Relaxed structures from a DFT study of interstitial Hf near the interface of monoclinic HfO2(001) on amorphous SiO2

They can include metastable forms and reference structures, such as a clean host or a free molecule. Learned potentials proposed many of the starting structures, and made any amorphous part.

A periodic cell (Hf51O178Si39, charge +1, net moment 1 μB), relaxed in r2SCAN:
268
Lattice="11.4649 0 0 0.1224 11.5557 0 0 0 26.6217" pbc="T T T"
O 0.548 4.117 0.04
O 10.42 1.875 0.133
O 7.866 8.817 0.125
O 6.128 3.993 0.288
O 1.283 6.837 0.267
O 3.73 11.181 0.398
O 7.435 0.247 0.523
O 2.766 2.296 0.549
O 9.64 5.289 0.53
O 0.658 9.339 0.545
O 5.405 7.045 0.707
Hf 3.495 6.721 0.946
Hf 10.002 9.015 1.014
Hf 5.71 11.445 0.995
Hf 0.809 2.21 1.162
Hf 7.719 4.431 1.234
Hf 4.586 3.135 1.312
Hf 9.101 0.768 1.398
Hf 0.131 5.564 1.593
Hf 2.428 10.107 1.629
O 3.625 4.89 1.732
Hf 6.805 7.909 1.7
O 1.223 0.296 1.774
O 8.301 2.659 1.831
O 10.662 7.354 2.013
O 5.921 9.706 1.969
O 5.458 1.436 2.325
O 7.742 6.137 2.437
O 10.128 10.683 2.408
O 0.919 3.743 2.523
O 3.257 8.329 2.474
O 10.819 1.717 2.736
O 8.617 8.645 2.718
O 6.317 4.006 2.833
O 1.69 6.235 2.824
O 3.889 10.924 2.913
O 8.062 0.508 3.245
O 3.568 2.838 3.235
O 10.344 5.102 3.221
O 1.263 9.739 3.328
O 5.852 7.521 3.486
Hf 0.199 0.007 3.676
Hf 7.158 2.305 3.717
Hf 2.609 4.588 3.729
Hf 9.495 6.953 3.722
Hf 4.857 9.313 3.816
Hf 3.942 1.052 4.105
Hf 10.871 3.325 4.147
Hf 1.752 7.907 4.141
Hf 8.659 10.283 4.118
Hf 6.314 5.644 4.193
O 1.927 0.779 4.436
O 8.866 3.007 4.513
O 4.317 5.348 4.492
O 6.654 9.972 4.508
O 11.224 7.533 4.575
O 5.854 1.311 5.032
O 10.541 10.543 5.049
O 1.313 3.61 5.099
O 8.224 5.911 5.108
O 3.631 8.223 5.141
O 11.143 1.458 5.348
O 6.615 3.764 5.404
O 2.06 6.055 5.423
O 8.95 8.372 5.376
O 4.391 10.695 5.416
O 3.584 2.031 5.943
O 1.361 8.933 5.942
O 8.274 11.308 5.917
O 10.504 4.367 5.952
O 5.953 6.58 6.058
Hf 1.571 1.722 6.328
Hf 6.281 10.94 6.348
Hf 8.493 4.042 6.373
Hf 3.922 6.334 6.399
Hf 10.845 8.604 6.369
Hf 9.896 0.403 6.734
Hf 5.323 2.739 6.749
Hf 0.766 5.051 6.809
Hf 7.696 7.33 6.808
Hf 3.097 9.633 6.773
O 8.974 2.227 7.149
O 6.727 9.112 7.13
O 2.132 11.427 7.055
O 4.372 4.52 7.157
O 11.314 6.842 7.247
O 6.209 1.035 7.674
O 1.647 3.339 7.722
O 10.879 10.262 7.654
O 8.576 5.638 7.773
O 4.005 7.94 7.769
O 0.096 1.276 7.963
O 7.016 3.61 8.012
O 9.349 8.18 8.042
O 4.784 10.499 7.974
O 2.446 5.901 8.056
O 8.813 0.064 8.527
O 2.005 9.286 8.53
O 4.281 2.422 8.561
O 11.146 4.694 8.63
O 6.667 7.019 8.694
Hf 7.911 1.862 8.933
Hf 1.086 11.101 8.905
Hf 3.324 4.199 9.005
Hf 5.667 8.794 8.979
Hf 10.228 6.506 9.094
Hf 4.7 0.587 9.319
Hf 0.157 2.885 9.397
Hf 9.375 9.814 9.384
Hf 7.094 5.194 9.462
Hf 2.495 7.542 9.483
O 2.703 0.244 9.686
O 7.389 9.525 9.75
O 9.636 2.424 9.884
O 5.09 4.878 9.883
O 0.529 7.085 9.939
O 11.259 10.118 10.219
O 6.59 0.833 10.275
O 2.024 3.168 10.317
O 8.965 5.372 10.411
O 4.432 7.723 10.406
O 5.138 10.224 10.547
O 0.457 0.983 10.559
O 7.333 3.284 10.556
O 2.831 5.598 10.662
O 9.687 7.919 10.731
O 4.315 1.615 11.093
O 2.116 8.834 11.126
O 8.97 10.949 11.153
O 11.254 3.86 11.273
O 6.712 6.103 11.527
Hf 2.308 1.206 11.555
Hf 9.214 3.615 11.614
Hf 7.059 10.457 11.635
Hf 4.706 5.91 11.666
Hf 0.116 8.247 11.728
Hf 6.128 2.19 11.824
Hf 3.857 9.464 11.934
Hf 10.753 11.531 11.856
Hf 1.554 4.587 12.059
Hf 8.404 7.019 12.392
O 7.52 8.751 12.386
O 3.032 11.143 12.373
O 5.005 3.854 12.52
O 1.462 6.882 12.603
O 11.014 9.83 12.728
O 9.643 1.657 12.809
O 7.217 0.666 12.902
O 2.538 2.888 12.864
O 4.015 7.701 13.022
O 0.712 0.676 13.15
O 7.609 3.071 13.068
O 9.351 4.935 13.101
O 5.463 10.507 13.123
O 10.476 7.072 13.172
O 3.279 5.39 13.308
O 4.778 1.594 13.628
Si 3.99 3.096 13.575
Si 2.715 6.889 13.624
Si 8.257 1.706 13.671
O 0.47 4.776 13.672
Si 10.586 5.59 13.945
Si 5.04 0.05 14.279
O 1.618 9.858 14.286
O 8.047 6.912 14.361
Si 0.856 11.327 14.484
O 10.801 11.073 15.044
O 3.854 3.498 15.09
O 2.304 7.436 15.095
O 3.94 11.037 15.128
O 8.222 1.689 15.293
O 6.15 0.275 15.417
O 8.964 9.133 15.438
O 10.408 5.426 15.541
Si 1.607 8.833 15.558
O 1.542 0.458 15.729
Si 8.219 7.704 15.739
O 11.514 8.68 15.942
Si 10.329 9.804 15.955
Si 6.899 1.428 16.251
Si 2.908 11.159 16.349
O 6.021 2.797 16.409
O 6.773 7.947 16.395
Si 4.62 3.627 16.495
O 4.782 5.215 16.734
O 2.417 9.641 16.725
O 9.029 6.966 16.965
Si 10.248 5.913 17.069
O 10.123 10.343 17.447
O 3.429 0.372 17.606
O 3.594 3.029 17.579
O 0.142 6.63 17.581
O 4.575 7.777 17.615
O 7.191 0.855 17.733
Si 6.077 8.398 17.763
Si 4.211 6.214 17.884
O 6.293 9.986 17.863
O 2.63 6.066 18.069
O 10.008 4.723 18.184
Si 3.1 1.749 18.413
O 1.513 1.78 18.684
Si 7.013 11.146 18.733
Si 1.216 6.383 18.755
Si 10.031 10.605 19.021
O 4.982 5.729 19.221
O 6.639 7.783 19.173
O 10.766 0.369 19.37
O 8.45 10.742 19.387
Si 10.733 4.396 19.627
O 0.715 5.125 19.639
O 1.315 7.687 19.692
Si 0.367 1.496 19.797
O 3.963 1.778 19.767
O 10.716 9.377 19.836
O 10.959 2.837 19.943
O 5.937 11.44 19.902
Si 6.15 6.498 20.022
O 7.418 5.541 20.253
O 1.765 10.129 20.449
Si 0.67 8.924 20.474
Si 4.795 0.805 20.744
O 9.858 4.956 20.872
O 1.153 1.035 21.163
Si 8.371 5.043 21.454
O 5.483 6.843 21.475
O 3.754 11.517 21.547
Si 2.142 11.262 21.552
O 5.805 1.682 21.652
O 7.831 3.574 21.945
O 5.298 4.208 21.931
O 0.42 8.544 22.041
Si 6.348 3.033 22.325
Si 5.049 5.694 22.53
O 8.309 6.146 22.667
O 1.593 10.684 23.006
O 3.547 5.769 23.072
Si 0.598 9.418 23.38
O 5.993 5.82 23.845
O 6.341 2.728 23.935
O 10.626 9.903 23.928
O 3.875 1.558 24.02
Si 7.41 6.543 23.959
O 7.145 8.117 24.221
O 1.727 4.554 24.343
O 9.861 0.782 24.38
O 11.026 3.081 24.43
Si 3.219 5.139 24.535
O 1.207 8.489 24.574
O 8.1 10.441 24.597
Si 4.977 2.519 24.75
O 10.803 5.621 24.789
Si 9.651 10.813 24.829
O 4.188 3.909 24.98
Si 0.318 4.372 25.05
Si 4.054 9.617 25.042
Si 10.905 1.681 25.189
O 8.165 5.99 25.29
Si 7.203 9.303 25.314
O 0.95 1.125 25.513
Hf 2.941 0.866 25.584
O 3.4 6.226 25.667
O 5.694 9.898 25.711
Si 9.691 6.221 25.794
O 10.112 7.744 26.045
O 5.033 1.699 26.201
Si 1.382 8.278 26.153
O 9.935 10.745 26.433
O 2.985 8.781 26.464

A periodic cell (Hf51O178Si39), relaxed in r2SCAN:
268
Lattice="11.4649 0 0 0.1224 11.5557 0 0 0 26.6217" pbc="T T T"
O 0.506 4.088 0.022
O 10.411 1.869 0.089
O 2.923 8.563 0.064
O 1.183 6.712 0.177
O 7.913 8.885 0.155
O 7.499 0.41 0.5
O 9.633 5.255 0.542
O 0.618 9.276 0.51
O 3.757 11.339 0.533
O 2.783 2.385 0.703
O 5.506 6.908 0.752
Hf 5.779 11.364 0.806
Hf 3.568 6.725 0.949
Hf 10.028 9.015 0.994
Hf 0.827 2.186 1.125
Hf 7.703 4.493 1.124
Hf 9.158 0.799 1.378
Hf 4.479 3.049 1.51
Hf 2.475 10.073 1.536
Hf 0.155 5.545 1.577
O 1.19 0.256 1.726
Hf 6.846 7.947 1.691
O 8.311 2.769 1.76
O 3.649 4.885 1.843
O 10.643 7.326 1.989
O 5.901 9.702 1.956
O 5.454 1.385 2.384
O 7.775 6.107 2.399
O 10.114 10.68 2.4
O 0.938 3.738 2.525
O 3.331 8.292 2.565
O 10.828 1.717 2.714
O 6.273 4.029 2.683
O 8.625 8.636 2.735
O 1.677 6.256 2.822
O 3.805 10.848 2.996
O 8.102 0.559 3.242
O 10.368 5.101 3.241
O 1.255 9.705 3.262
O 3.576 2.825 3.354
O 5.921 7.53 3.494
Hf 0.355 11.532 3.623
Hf 7.13 2.309 3.653
Hf 2.595 4.621 3.743
Hf 9.524 6.943 3.709
Hf 4.858 9.296 3.815
Hf 3.971 0.969 4.119
Hf 10.877 3.314 4.122
Hf 1.783 7.928 4.119
Hf 8.672 10.302 4.091
Hf 6.317 5.644 4.153
O 1.928 0.772 4.431
O 8.854 3.02 4.47
O 4.327 5.372 4.494
O 6.673 10.001 4.492
O 11.242 7.544 4.562
O 5.887 1.309 5.045
O 10.559 10.536 5.032
O 1.311 3.606 5.113
O 8.222 5.906 5.084
O 3.653 8.221 5.182
O 11.145 1.456 5.337
O 6.594 3.764 5.33
O 2.069 6.048 5.419
O 8.964 8.367 5.38
O 4.418 10.696 5.441
O 1.377 8.953 5.926
O 8.3 11.297 5.915
O 3.598 1.976 5.971
O 10.501 4.356 5.95
O 5.968 6.568 6.049
Hf 1.578 1.716 6.308
Hf 8.492 4.037 6.319
Hf 10.861 8.608 6.346
Hf 6.313 10.938 6.339
Hf 3.939 6.335 6.391
Hf 9.918 0.403 6.707
Hf 5.329 2.728 6.721
Hf 0.768 5.042 6.793
Hf 7.71 7.327 6.781
Hf 3.111 9.63 6.777
O 8.971 2.221 7.121
O 4.368 4.506 7.138
O 6.736 9.107 7.125
O 2.135 11.42 7.059
O 11.322 6.84 7.234
O 10.89 10.264 7.648
O 6.221 1.034 7.673
O 1.658 3.336 7.724
O 8.583 5.636 7.745
O 4.015 7.936 7.786
O 0.104 1.277 7.96
O 7.018 3.615 7.969
O 9.361 8.181 8.046
O 4.798 10.496 7.984
O 2.453 5.902 8.051
O 8.825 0.065 8.522
O 2.008 9.281 8.53
O 4.306 2.426 8.565
O 11.159 4.694 8.625
O 6.68 7.02 8.686
Hf 7.919 1.861 8.9
Hf 1.093 11.099 8.896
Hf 3.332 4.196 8.987
Hf 5.68 8.793 8.972
Hf 10.237 6.506 9.076
Hf 4.71 0.586 9.307
Hf 0.171 2.885 9.384
Hf 7.107 5.191 9.419
Hf 9.384 9.819 9.371
Hf 2.503 7.537 9.473
O 2.711 0.245 9.686
O 7.401 9.525 9.753
O 9.644 2.431 9.863
O 5.099 4.895 9.861
O 0.533 7.088 9.935
O 11.264 10.113 10.219
O 6.601 0.83 10.265
O 2.035 3.167 10.319
O 8.969 5.358 10.373
O 4.44 7.725 10.408
O 7.332 3.284 10.523
O 5.15 10.223 10.55
O 0.464 0.982 10.562
O 2.834 5.597 10.654
O 9.69 7.905 10.747
O 4.324 1.606 11.096
O 2.121 8.832 11.125
O 8.981 10.947 11.157
O 11.261 3.865 11.265
O 6.727 6.112 11.523
Hf 2.318 1.211 11.551
Hf 9.219 3.625 11.578
Hf 4.721 5.92 11.641
Hf 7.065 10.463 11.63
Hf 0.115 8.244 11.726
Hf 6.138 2.194 11.8
Hf 3.858 9.47 11.925
Hf 10.765 11.526 11.855
Hf 1.562 4.59 12.051
Hf 8.399 7.03 12.406
O 7.523 8.764 12.403
O 3.03 11.147 12.377
O 5.016 3.861 12.488
O 1.463 6.885 12.605
O 11.033 9.829 12.734
O 9.654 1.659 12.795
O 7.222 0.674 12.891
O 2.552 2.895 12.869
O 7.621 3.079 13.039
O 4.023 7.715 13.02
O 9.349 4.951 13.069
O 5.459 10.519 13.126
O 0.713 0.681 13.167
O 10.473 7.082 13.205
O 3.291 5.401 13.289
O 4.796 1.614 13.633
Si 8.267 1.717 13.648
Si 4.012 3.118 13.559
Si 2.727 6.896 13.614
O 0.471 4.781 13.668
Si 10.578 5.581 13.939
Si 5.048 0.067 14.277
O 1.637 9.87 14.299
O 8.01 6.913 14.379
Si 0.864 11.332 14.5
O 3.917 3.567 15.064
O 2.329 7.441 15.092
O 10.814 11.062 15.068
O 3.948 11.093 15.152
O 8.232 1.708 15.271
O 6.176 0.269 15.405
O 8.992 9.112 15.419
O 10.354 5.362 15.529
Si 1.637 8.837 15.564
O 1.539 0.461 15.759
Si 8.219 7.706 15.752
O 11.548 8.672 15.958
Si 10.348 9.78 15.961
Si 6.921 1.425 16.236
O 6.03 2.783 16.418
Si 2.916 11.176 16.377
Si 4.643 3.634 16.492
O 6.804 7.994 16.459
O 2.452 9.644 16.729
O 4.83 5.207 16.799
O 9.047 6.958 16.962
Si 10.234 5.87 17.054
O 3.567 3.024 17.518
O 0.169 6.539 17.516
O 10.112 10.277 17.462
O 3.418 0.376 17.655
O 7.236 0.843 17.707
O 4.587 7.763 17.654
Si 6.079 8.41 17.825
Si 4.226 6.202 17.936
O 6.252 10.004 17.952
O 2.643 6.028 18.097
O 9.965 4.723 18.208
Si 3.117 1.782 18.43
O 1.534 1.821 18.727
Si 1.204 6.344 18.733
Si 7.028 11.181 18.753
Si 10.032 10.589 19.028
O 6.628 7.787 19.236
O 10.778 0.364 19.305
O 4.969 5.741 19.296
O 8.457 10.75 19.397
O 0.676 5.117 19.647
O 1.266 7.676 19.625
O 4.039 1.896 19.745
Si 10.69 4.393 19.652
Si 0.347 1.498 19.788
O 5.887 0.028 19.931
O 10.919 2.826 19.938
O 10.683 9.372 19.884
Si 6.136 6.511 20.1
O 7.403 5.555 20.329
O 1.729 10.112 20.364
Si 0.656 8.893 20.464
Si 4.803 0.887 20.756
O 9.826 4.939 20.913
O 1.093 1.006 21.16
O 3.704 11.544 21.365
Si 8.344 5.018 21.525
Si 2.116 11.234 21.47
O 5.468 6.856 21.553
O 5.717 1.71 21.808
O 7.81 3.537 21.973
O 5.319 4.236 22.04
O 0.49 8.476 22.028
Si 6.333 3.041 22.457
Si 5.027 5.72 22.616
O 8.26 6.096 22.764
O 1.648 10.614 22.923
O 3.517 5.752 23.135
Si 0.712 9.326 23.389
O 4.11 0.517 23.988
O 5.939 5.852 23.959
O 10.762 9.829 23.96
O 6.478 2.831 24.081
Si 7.375 6.553 24.055
Si 4.021 10.386 24.167
O 10.033 0.721 24.315
O 1.669 4.513 24.315
O 7.169 8.121 24.313
O 10.945 3.105 24.394
Si 3.184 4.994 24.539
O 8.261 10.401 24.518
O 1.309 8.382 24.567
O 4.078 3.618 24.766
O 10.742 5.609 24.773
Si 9.788 10.779 24.812
Si 0.263 4.365 25.042
Si 10.959 1.703 25.164
Si 5.496 3.035 25.329
Si 7.269 9.401 25.316
O 8.106 5.931 25.388
O 1.038 1.331 25.548
Hf 3.061 0.911 25.573
O 5.906 10.162 25.73
O 3.467 5.921 25.783
Si 9.67 6.207 25.814
O 10.048 7.732 26.025
O 5.06 1.741 26.244
Si 1.404 8.199 26.171
O 9.986 10.761 26.43
O 6.094 3.934 26.585

A periodic cell (Hf51O178Si39, charge +1, net moment 1 μB), relaxed in r2SCAN:
268
Lattice="11.4649 0 0 0.1224 11.5557 0 0 0 26.6217" pbc="T T T"
O 10.454 1.806 0.082
O 6.199 3.922 0.062
O 7.896 8.897 0.121
O 1.273 6.709 0.163
O 3.643 11.303 0.232
O 0.657 9.289 0.48
O 7.369 0.251 0.615
O 9.64 5.286 0.582
O 5.529 6.936 0.615
O 2.854 2.438 0.701
Hf 3.599 6.675 0.751
Hf 10.04 9.024 1.005
Hf 5.558 11.43 1.002
Hf 0.83 2.191 1.134
Hf 7.791 4.497 1.206
Hf 9.092 0.768 1.358
Hf 4.538 3.196 1.516
Hf 2.479 10.103 1.476
Hf 0.177 5.555 1.575
O 1.231 0.29 1.73
Hf 6.844 7.916 1.652
O 8.332 2.726 1.784
O 3.702 4.991 1.892
O 5.858 9.632 1.854
O 10.683 7.349 1.985
O 5.454 1.46 2.379
O 7.783 6.129 2.428
O 10.122 10.697 2.378
O 0.963 3.754 2.503
O 3.303 8.352 2.498
O 10.844 1.736 2.695
O 6.309 4.042 2.726
O 8.631 8.643 2.697
O 1.645 6.263 2.849
O 3.976 10.969 2.774
O 10.365 5.106 3.218
O 1.299 9.759 3.241
O 8.118 0.567 3.254
O 3.6 2.886 3.328
O 5.89 7.528 3.442
Hf 0.237 0.006 3.623
Hf 7.165 2.323 3.694
Hf 9.534 6.96 3.708
Hf 4.843 9.294 3.749
Hf 2.599 4.668 3.769
Hf 3.975 1.03 4.11
Hf 10.894 3.33 4.123
Hf 1.785 7.958 4.092
Hf 8.674 10.299 4.089
Hf 6.322 5.668 4.185
O 1.955 0.783 4.403
O 6.657 10.009 4.433
O 8.877 3.038 4.475
O 4.341 5.365 4.526
O 11.246 7.571 4.549
O 5.888 1.322 5.031
O 10.561 10.558 5.013
O 1.321 3.624 5.102
O 8.237 5.928 5.089
O 3.658 8.235 5.136
O 11.165 1.468 5.321
O 4.385 10.714 5.348
O 6.62 3.777 5.351
O 2.079 6.07 5.424
O 8.968 8.389 5.36
O 10.515 4.373 5.941
O 1.38 8.973 5.9
O 8.289 11.293 5.902
O 3.606 2.012 5.952
O 5.975 6.604 6.039
Hf 1.585 1.733 6.31
Hf 8.509 4.057 6.342
Hf 10.87 8.621 6.343
Hf 6.292 10.951 6.303
Hf 3.942 6.35 6.401
Hf 9.915 0.413 6.702
Hf 5.338 2.751 6.738
Hf 0.775 5.06 6.804
Hf 7.721 7.349 6.788
Hf 3.111 9.648 6.752
O 2.141 11.438 7.038
O 8.975 2.231 7.112
O 6.734 9.127 7.098
O 4.392 4.533 7.157
O 11.328 6.857 7.229
O 10.894 10.277 7.629
O 6.222 1.039 7.652
O 1.665 3.345 7.716
O 8.589 5.651 7.747
O 4.016 7.958 7.762
O 0.105 1.289 7.946
O 4.793 10.516 7.934
O 7.029 3.624 7.981
O 9.363 8.194 8.035
O 2.459 5.912 8.052
O 8.832 0.076 8.507
O 2.01 9.294 8.507
O 4.309 2.439 8.559
O 11.163 4.706 8.619
O 6.68 7.035 8.675
Hf 7.922 1.87 8.907
Hf 1.095 11.111 8.888
Hf 3.337 4.211 9.001
Hf 5.678 8.808 8.954
Hf 10.236 6.517 9.083
Hf 4.71 0.595 9.298
Hf 0.171 2.894 9.387
Hf 7.108 5.207 9.437
Hf 9.385 9.832 9.368
Hf 2.5 7.555 9.473
O 2.711 0.261 9.667
O 7.399 9.536 9.737
O 9.645 2.439 9.86
O 5.104 4.898 9.873
O 0.535 7.094 9.93
O 11.266 10.128 10.203
O 6.601 0.844 10.254
O 2.036 3.179 10.315
O 8.976 5.362 10.37
O 4.443 7.739 10.392
O 7.337 3.294 10.531
O 5.144 10.238 10.522
O 0.467 0.993 10.553
O 2.84 5.608 10.658
O 9.692 7.911 10.742
O 4.325 1.614 11.085
O 2.119 8.834 11.116
O 8.981 10.958 11.143
O 11.261 3.869 11.264
Hf 2.32 1.218 11.547
O 6.729 6.123 11.525
Hf 9.219 3.629 11.59
Hf 7.064 10.475 11.618
Hf 4.72 5.924 11.654
Hf 0.114 8.242 11.729
Hf 6.136 2.203 11.804
Hf 3.864 9.471 11.912
Hf 10.767 11.536 11.851
Hf 1.56 4.596 12.06
Hf 8.397 7.045 12.43
O 7.522 8.779 12.395
O 3.023 11.142 12.35
O 5.016 3.868 12.501
O 1.462 6.881 12.6
O 11.025 9.832 12.718
O 9.651 1.662 12.792
O 7.22 0.676 12.882
O 2.553 2.899 12.867
O 7.621 3.078 13.049
O 4.018 7.711 13.007
O 9.34 4.962 13.074
O 5.451 10.523 13.106
O 0.716 0.681 13.162
O 10.472 7.087 13.213
O 3.288 5.399 13.3
O 4.798 1.615 13.626
Si 4.01 3.12 13.571
Si 2.722 6.897 13.616
Si 8.264 1.712 13.652
O 0.462 4.783 13.669
Si 10.571 5.584 13.951
Si 5.045 0.065 14.267
O 1.625 9.866 14.294
O 8.014 6.942 14.399
Si 0.859 11.331 14.497
O 10.803 11.062 15.047
O 3.903 3.542 15.084
O 2.318 7.441 15.088
O 3.935 11.1 15.13
O 8.228 1.685 15.274
O 6.173 0.246 15.397
O 10.346 5.356 15.539
O 8.98 9.128 15.481
Si 1.629 8.838 15.564
O 1.529 0.452 15.762
Si 8.22 7.71 15.791
O 11.542 8.686 15.976
Si 10.349 9.803 15.979
Si 6.916 1.397 16.24
O 6.028 2.755 16.421
Si 2.915 11.171 16.368
Si 4.643 3.608 16.509
O 6.802 7.972 16.503
O 2.461 9.637 16.721
O 4.836 5.18 16.813
O 9.052 6.946 16.986
Si 10.238 5.855 17.071
O 0.178 6.524 17.518
O 10.156 10.355 17.468
O 3.426 0.359 17.648
O 3.585 3 17.557
O 7.22 0.809 17.713
O 4.578 7.729 17.687
Si 6.067 8.378 17.867
Si 4.223 6.163 17.955
O 6.233 9.974 18
O 2.641 5.974 18.107
O 9.975 4.713 18.235
Si 3.118 1.748 18.445
Si 1.211 6.339 18.738
O 1.537 1.783 18.751
Si 7.028 11.155 18.773
Si 10.047 10.601 19.044
O 4.961 5.696 19.318
O 6.609 7.753 19.282
O 10.772 0.369 19.399
O 8.465 10.728 19.404
O 1.318 7.7 19.587
Si 10.692 4.393 19.688
O 0.655 5.161 19.698
Si 0.371 1.492 19.842
O 4.015 1.829 19.783
O 10.71 9.363 19.86
O 5.91 0.011 19.976
O 10.967 2.836 19.987
Si 6.106 6.477 20.141
O 7.372 5.526 20.4
Si 0.683 8.891 20.44
O 1.755 10.116 20.405
Si 4.799 0.844 20.791
O 9.798 4.899 20.948
O 1.14 1.003 21.211
Si 2.134 11.215 21.536
O 3.739 11.498 21.481
Si 8.323 4.961 21.572
O 5.408 6.832 21.582
O 5.673 1.664 21.885
O 7.791 3.474 22.025
O 5.329 4.225 22.039
O 0.495 8.447 21.997
Si 6.294 3.017 22.484
Si 4.994 5.684 22.649
O 8.241 6.005 22.843
O 1.647 10.58 22.979
O 3.489 5.611 23.151
Si 0.694 9.289 23.357
O 10.727 9.748 23.941
O 5.883 5.889 23.994
O 6.321 2.851 24.108
Si 7.34 6.529 24.086
O 1.434 4.868 24.242
O 4.028 0.106 24.251
O 10.146 0.669 24.296
O 7.232 8.129 24.252
Si 4.625 10.111 24.26
O 10.991 3.053 24.375
Si 3.019 4.766 24.465
O 1.305 8.369 24.546
O 8.26 10.453 24.509
O 3.411 3.183 24.551
O 10.51 5.536 24.752
Si 9.816 10.754 24.789
Si 0.147 4.4 25.018
Si 11.038 1.667 25.164
Si 7.327 9.382 25.279
Hf 3.2 1.423 25.469
O 8.007 5.996 25.498
O 5.864 10.119 25.52
O 1.133 1.331 25.566
Si 6.443 2.606 25.677
O 3.531 5.525 25.793
Si 9.591 6.228 25.851
O 10.062 7.73 26.043
Si 1.418 8.195 26.139
O 5.19 1.722 26.313
O 9.968 10.743 26.412
O 0.475 4.098 26.611
O 2.967 8.575 26.565
